Relaxed structures: I41md NbAs(001) on R3m GeTe(11-20)

9 cells of NbAs(001) on 4 of GeTe(11-20), with [1-20] along [1-102]; the film is strained by −1.2% and −2.2% in the plane and +1.9% along its normal. The learned potential PET-MAD placed the film on the substrate, for up to three pairs of terminations. DFT then relaxed up to 6 Å on each side of the interface, with the rest of the substrate held and the rest of the film rigid, and the same atoms of each slab alone.

The strained slab of I41md NbAs(001) alone (36 As and 36 Nb atoms), relaxed in r2SCAN+rVV10:
72
Lattice="4.6005 6.0019 0 -12.6775 6.0019 0 0 0 23.04" pbc="T T F"
Nb -1.232 3.416 6.548
Nb -4.853 4.064 6.543
Nb -7.908 4.603 6.544
Nb -6.947 11.236 6.548
Nb 1.851 2.787 6.579
Nb 2.665 5.85 6.574
Nb -0.856 6.577 6.575
Nb -4.065 7.298 6.612
Nb -7.348 8.053 6.581
As -3.355 1.996 7.229
As -9.426 6.637 7.252
As -5.384 9.376 7.442
As -0.047 1.323 7.454
As -2.781 5.246 7.48
As -6.067 6.042 7.51
As -2.1 8.618 7.505
As 0.614 4.754 7.564
As -8.786 9.891 7.568
Nb -1.719 1.649 9.386
Nb -7.75 6.327 9.406
Nb -11.056 6.989 9.391
Nb -0.421 8.316 9.401
Nb -3.77 8.987 9.449
Nb 2.252 4.32 9.498
Nb -1.087 4.99 9.469
Nb -4.402 5.654 9.459
Nb -7.08 9.65 9.458
As -3.06 3.635 10.448
As -9.712 5.001 10.446
As 0.258 2.972 10.454
As -6.387 4.319 10.45
As 4.247 5.666 10.453
As 0.909 6.34 10.456
As -2.412 6.994 10.46
As -5.759 7.651 10.46
As -9.079 8.304 10.456
Nb -0.047 1.319 12.425
Nb -3.375 1.986 12.425
Nb 0.589 4.653 12.425
Nb -2.739 5.32 12.425
Nb -6.067 5.987 12.425
Nb -9.396 6.654 12.425
Nb -2.103 8.655 12.425
Nb -5.431 9.322 12.425
Nb -8.76 9.988 12.425
As 1.935 2.651 13.429
As -1.393 3.318 13.429
As -4.722 3.985 13.429
As -8.05 4.652 13.429
As 2.571 5.986 13.429
As -0.757 6.652 13.429
As -4.086 7.319 13.429
As -7.414 7.986 13.429
As -6.778 11.321 13.429
Nb 0.272 2.981 15.429
Nb -3.056 3.648 15.429
Nb -6.385 4.315 15.429
Nb -9.713 4.982 15.429
Nb 4.237 5.649 15.429
Nb 0.908 6.315 15.429
Nb -2.42 6.982 15.429
Nb -5.748 7.649 15.429
Nb -9.077 8.316 15.429
As -1.712 1.647 16.398
As 2.252 4.315 16.398
As -1.076 4.981 16.398
As -4.405 5.648 16.398
As -7.733 6.315 16.398
As -11.061 6.982 16.398
As -0.44 8.316 16.398
As -3.769 8.983 16.398
As -7.097 9.65 16.398
